Relaxed structures: I41/a CaWO4(001) on P43212 SiO2(001)

2 cells of CaWO4(001) on 1 of SiO2(001), with [1-10] along [100]; the film is strained by +1.8% and +1.8% in the plane and −1.4% along its normal. The learned potential PET-MAD placed the film on the substrate, for up to three pairs of terminations. DFT then relaxed up to 6 Å on each side of the interface, with the rest of the substrate held and the rest of the film rigid, and the same atoms of each slab alone.

The interface (14 Ca, 110 O, 27 Si and 14 W atoms), relaxed in r2SCAN+rVV10:
165
Lattice="7.5179 0 0 0 7.5179 0 0 0 51.84" pbc="T T F"
O 5.375 6.281 6.781
O 0.592 6.908 7.157
Si 6.454 6.85 7.696
Si 1.914 6.713 7.965
O 6.214 0.905 8.228
O 0.964 2.485 8.185
O 2.803 0.404 8.427
O 2.409 5.284 8.388
Si 7.017 2.239 8.521
O 6.764 6.007 9.109
O 6.081 3.348 9.184
O 3.204 2.929 9.401
Si 2.874 1.401 9.732
Si 3.009 4.482 9.699
Si 6.018 4.818 9.899
O 4.439 5.111 10.109
O 4.156 0.876 10.559
O 1.549 1.097 10.623
O 1.935 4.715 10.87
O 6.809 4.719 11.311
O 6.627 0.901 11.435
Si 0.643 0.648 11.888
Si 5.066 0.898 11.873
Si 0.752 5.071 11.91
O 0.88 6.628 12.313
O 4.701 7.082 12.69
O 4.783 2.212 12.765
O 1.024 1.547 13.16
O 0.942 4.195 13.235
O 4.639 4.649 13.612
Si 1.319 2.858 14.047
Si 4.401 3.117 14.037
Si 4.659 6.199 14.027
O 2.869 2.878 14.462
O 3.323 6.575 14.839
O 5.971 6.494 14.914
O 5.306 2.735 15.309
O 0.436 2.817 15.384
O 0.89 6.638 15.761
Si 6.617 2.44 16.195
Si 2.44 6.617 16.176
Si 6.876 6.876 16.186
O 6.638 0.89 16.611
O 2.817 0.436 16.988
O 2.735 5.306 17.062
O 6.575 3.323 17.532
O 6.494 5.971 17.458
O 2.878 2.869 17.909
Si 2.858 1.319 18.325
Si 3.117 4.401 18.334
Si 6.199 4.659 18.344
O 4.649 4.639 18.759
O 4.195 0.942 19.137
O 1.547 1.024 19.211
O 2.212 4.783 19.606
O 7.082 4.701 19.681
O 6.628 0.88 20.058
Si 0.651 0.676 20.492
Si 5.072 0.963 20.473
Si 0.9 5.109 20.485
O 0.9 6.66 20.894
O 4.82 2.375 21.208
O 4.563 7.244 21.401
O 1.083 1.629 21.721
O 0.931 4.265 21.851
O 4.916 4.75 22.268
Si 1.415 2.935 22.615
Si 4.543 3.205 22.554
Si 4.927 6.308 22.666
O 2.987 3.058 22.948
O 6.399 6.784 23.125
O 5.48 2.6 23.726
O 3.889 6.479 23.899
O 1.348 7.068 23.94
O 0.593 2.849 23.998
Si 7.333 6.891 24.435
Si 6.742 2.419 24.714
Si 2.74 7.197 24.761
O 6.904 0.822 25.178
O 3.107 1.204 25.188
O 7.197 5.565 25.339
O 6.438 3.171 26.123
O 2.476 6.718 26.3
O 1.911 2.844 26.721
O 5.435 6.546 26.83
W 6.248 4.999 27.019
W 2.483 1.223 27.057
Ca 6.255 1.103 27.52
Ca 2.535 4.853 27.552
O 4.87 4.266 27.966
O 1.076 0.651 28.056
O 3.921 1.439 28.086
O 0.086 5.235 28.146
O 6.774 2.626 29.246
O 3.031 6.389 29.249
O 2.117 3.399 29.348
O 5.879 7.191 29.361
Ca 4.436 3.021 30.1
Ca 0.662 6.791 30.108
W 0.653 3.015 30.279
W 4.422 6.787 30.287
O 4.034 0.785 31.177
O 1.004 1.498 31.179
O 0.282 4.532 31.172
O 4.778 5.257 31.165
O 5.993 2.595 31.977
O 2.841 3.441 31.98
O 2.234 6.354 31.977
O 6.599 7.2 31.98
Ca 2.535 1.14 32.977
W 6.295 1.139 32.975
W 2.536 4.898 32.975
Ca 6.294 4.899 32.977
O 4.84 0.84 33.975
O 0.234 1.45 33.968
O 1.081 4.599 33.975
O 3.993 5.209 33.968
O 2.963 2.72 34.753
O 5.87 3.33 34.761
O 6.722 6.479 34.753
O 2.112 7.088 34.761
Ca 0.657 3.02 35.752
W 4.415 3.019 35.756
W 0.656 6.778 35.756
Ca 4.416 6.779 35.752
O 4.72 1.561 36.749
O 0.961 5.32 36.749
O 0.354 0.717 36.753
O 4.113 4.476 36.753
O 2.234 2.595 37.53
O 6.599 3.441 37.533
O 5.993 6.354 37.53
O 2.841 7.2 37.533
W 2.536 1.139 38.528
Ca 6.294 1.14 38.53
Ca 2.535 4.899 38.53
W 6.295 4.898 38.528
O 1.081 0.84 39.529
O 3.993 1.45 39.522
O 4.84 4.599 39.529
O 0.234 5.209 39.522
O 6.709 2.698 40.349
O 2.95 6.457 40.349
O 2.122 3.347 40.352
O 5.881 7.106 40.352
W 0.656 3.022 41.323
W 4.415 6.781 41.323
Ca 4.415 3.022 41.354
Ca 0.656 6.781 41.354
O 4.128 0.757 42.273
O 0.94 1.527 42.276
O 0.369 4.516 42.273
O 4.699 5.286 42.276
O 6.012 2.715 43.171
O 2.813 3.331 43.168
O 2.253 6.473 43.171
O 6.572 7.09 43.168
Ca 2.531 1.144 44.017
Ca 6.29 4.903 44.017
W 6.288 1.142 44.057
W 2.529 4.901 44.057
O 4.836 0.946 45.036
O 0.22 1.332 45.039
O 1.077 4.705 45.036
O 3.979 5.091 45.039

The strained slab of I41/a CaWO4(001) alone (14 Ca, 56 O and 14 W atoms), relaxed in r2SCAN+rVV10:
84
Lattice="7.5179 0 0 0 7.5179 0 0 0 32" pbc="T T F"
O 2.349 2.576 6.727
O 6.489 3.465 6.727
O 6.108 6.335 6.727
O 2.73 7.224 6.728
W 2.54 1.141 7.726
W 6.299 4.9 7.726
Ca 6.299 1.141 7.751
Ca 2.54 4.9 7.751
O 0.966 0.869 8.614
O 4.115 1.414 8.613
O 4.724 4.628 8.614
O 0.356 5.173 8.613
O 6.68 2.748 9.477
O 2.16 3.293 9.478
O 2.921 6.507 9.477
O 5.919 7.052 9.478
W 0.661 3.019 10.433
Ca 4.42 3.019 10.418
Ca 0.661 6.778 10.418
W 4.42 6.778 10.433
O 4.109 0.723 11.415
O 0.975 1.555 11.412
O 0.35 4.482 11.415
O 4.734 5.314 11.412
O 5.998 2.595 12.224
O 2.845 3.442 12.227
O 2.239 6.354 12.224
O 6.604 7.201 12.227
Ca 2.54 1.14 13.224
W 6.3 1.14 13.223
W 2.541 4.899 13.223
Ca 6.299 4.899 13.224
O 4.845 0.841 14.223
O 0.239 1.45 14.216
O 1.086 4.6 14.223
O 3.998 5.209 14.216
O 2.968 2.72 15
O 5.875 3.33 15.009
O 6.727 6.479 15
O 2.116 7.089 15.009
Ca 0.662 3.02 15.999
W 4.42 3.02 16.003
W 0.661 6.779 16.003
Ca 4.421 6.779 15.999
O 0.359 0.718 17
O 4.725 1.561 16.997
O 4.118 4.476 17
O 0.966 5.32 16.997
O 2.239 2.595 17.777
O 6.604 3.442 17.78
O 5.998 6.354 17.777
O 2.845 7.201 17.78
W 2.541 1.14 18.776
Ca 6.299 1.14 18.777
Ca 2.54 4.899 18.777
W 6.3 4.899 18.776
O 1.086 0.841 19.776
O 3.998 1.45 19.769
O 4.845 4.6 19.776
O 0.239 5.209 19.769
O 6.714 2.698 20.596
O 2.127 3.347 20.6
O 2.955 6.457 20.596
O 5.886 7.106 20.6
W 0.661 3.022 21.57
Ca 4.419 3.022 21.601
Ca 0.66 6.781 21.601
W 4.42 6.781 21.57
O 4.132 0.757 22.52
O 0.945 1.528 22.523
O 0.373 4.516 22.52
O 4.704 5.287 22.523
O 6.017 2.715 23.418
O 2.818 3.331 23.416
O 2.258 6.474 23.418
O 6.577 7.09 23.416
Ca 2.535 1.144 24.265
W 6.293 1.143 24.305
W 2.534 4.902 24.305
Ca 6.294 4.903 24.265
O 4.841 0.947 25.283
O 0.225 1.332 25.286
O 1.082 4.705 25.283
O 3.984 5.091 25.286

The interface (14 Ca, 110 O, 27 Si and 14 W atoms), relaxed in r2SCAN+rVV10:
165
Lattice="7.5179 0 0 0 7.5179 0 0 0 51.84" pbc="T T F"
O 5.362 2.46 6.673
O 1.408 6.568 6.98
O 4.327 6.55 6.995
Si 3.007 6.715 7.748
Si 6.203 2.048 7.849
Si 0.092 6.738 7.801
O 6.999 0.648 8.078
O 2.707 0.671 8.442
O 6.93 5.551 8.556
O 2.679 5.613 8.953
O 6.626 2.971 9.094
O 2.98 3.033 9.539
Si 6.444 4.473 9.697
Si 2.875 1.45 9.822
Si 3.311 4.554 9.971
O 4.925 4.738 10.128
O 4.233 0.964 10.574
O 1.582 1.105 10.731
O 7.46 4.637 10.921
O 2.582 4.826 11.399
O 6.636 0.861 11.514
Si 5.082 0.899 11.942
Si 0.655 0.649 11.958
Si 1.095 5.084 11.978
O 0.88 6.628 12.379
O 4.783 2.212 12.831
O 4.701 7.082 12.756
O 1.024 1.547 13.226
O 0.942 4.195 13.301
O 4.639 4.649 13.678
Si 1.319 2.858 14.113
Si 4.401 3.117 14.103
Si 4.659 6.199 14.093
O 2.869 2.878 14.528
O 3.323 6.575 14.905
O 5.971 6.494 14.98
O 5.306 2.735 15.375
O 0.436 2.817 15.45
O 0.89 6.638 15.827
Si 2.44 6.617 16.242
Si 6.617 2.44 16.261
Si 6.876 6.876 16.252
O 6.638 0.89 16.677
O 2.817 0.436 17.054
O 2.735 5.306 17.129
O 6.494 5.971 17.524
O 6.575 3.323 17.599
O 2.878 2.869 17.975
Si 2.858 1.319 18.391
Si 3.117 4.401 18.401
Si 6.199 4.659 18.41
O 4.649 4.639 18.826
O 4.195 0.942 19.203
O 1.547 1.024 19.277
O 7.082 4.701 19.747
O 2.212 4.783 19.672
O 6.628 0.88 20.124
Si 5.081 1.082 20.534
Si 0.651 0.676 20.556
Si 0.897 5.107 20.552
O 4.802 2.597 21.039
O 0.877 6.657 20.983
O 4.649 7.502 21.653
O 1.112 1.62 21.773
O 0.933 4.258 21.911
O 4.852 4.936 22.296
Si 4.549 3.353 22.442
Si 1.455 2.928 22.657
O 3.037 3.062 22.935
Si 4.721 6.442 22.873
O 5.574 2.658 23.466
O 3.349 6.502 23.73
O 6.016 6.808 23.793
O 0.663 2.805 24.043
Si 6.681 2.808 24.627
O 1.028 7.392 24.559
Si 2.324 6.491 24.975
Si 6.969 7.326 24.979
O 6.54 1.349 25.43
O 6.354 4.147 25.449
O 1.873 5.149 25.672
O 3.297 7.231 26.193
O 6.859 6.549 26.4
O 3.183 2.517 26.54
O 0.499 3.084 27.043
W 7.283 4.679 27.155
W 3.337 1.065 27.454
Ca 3.161 4.687 27.471
Ca 7.138 1.087 27.734
O 5.835 4.428 28.172
O 1.02 5.365 28.299
O 1.869 0.788 28.432
O 4.862 1.295 28.371
O 3.802 6.34 29.167
O 2.888 3.234 29.325
O 6.691 7.047 29.4
O 7.486 2.534 29.531
Ca 5.225 2.943 30.246
Ca 1.435 6.633 30.24
W 5.193 6.676 30.264
W 1.472 2.889 30.388
O 4.816 0.627 31.224
O 5.518 5.174 31.199
O 1.816 1.39 31.309
O 1.135 4.394 31.305
O 6.774 2.473 32.075
O 3.621 3.32 32.077
O 3.015 6.232 32.075
O 7.38 7.078 32.077
Ca 3.316 1.018 33.075
W 7.076 1.018 33.073
W 3.317 4.777 33.073
Ca 7.075 4.777 33.075
O 5.621 0.719 34.073
O 1.015 1.328 34.066
O 1.862 4.478 34.073
O 4.774 5.087 34.066
O 3.744 2.598 34.85
O 6.651 3.208 34.859
O 7.503 6.357 34.85
O 2.893 6.967 34.859
Ca 1.438 2.898 35.85
Ca 5.197 6.657 35.85
W 5.196 2.897 35.853
W 1.437 6.656 35.853
O 5.501 1.439 36.847
O 1.742 5.198 36.847
O 1.135 0.595 36.85
O 4.894 4.354 36.85
O 3.015 2.473 37.628
O 7.38 3.32 37.63
O 6.774 6.232 37.628
O 3.621 7.078 37.63
W 3.317 1.018 38.626
Ca 7.075 1.018 38.628
Ca 3.316 4.777 38.628
W 7.076 4.777 38.626
O 1.862 0.719 39.626
O 4.774 1.328 39.619
O 5.621 4.478 39.626
O 1.015 5.087 39.619
O 7.49 2.576 40.446
O 2.903 3.225 40.45
O 3.731 6.335 40.446
O 6.662 6.984 40.45
W 1.437 2.9 41.42
W 5.196 6.659 41.42
Ca 5.195 2.9 41.451
Ca 1.437 6.659 41.451
O 4.908 0.635 42.37
O 1.721 1.405 42.373
O 1.149 4.394 42.37
O 5.48 5.164 42.373
O 6.793 2.593 43.268
O 3.594 3.209 43.266
O 3.034 6.351 43.268
O 7.353 6.968 43.266
Ca 3.312 1.022 44.115
Ca 7.07 4.781 44.115
W 7.069 1.02 44.155
W 3.31 4.779 44.155
O 5.617 0.824 45.133
O 1.001 1.21 45.136
O 1.858 4.583 45.133
O 4.76 4.969 45.136
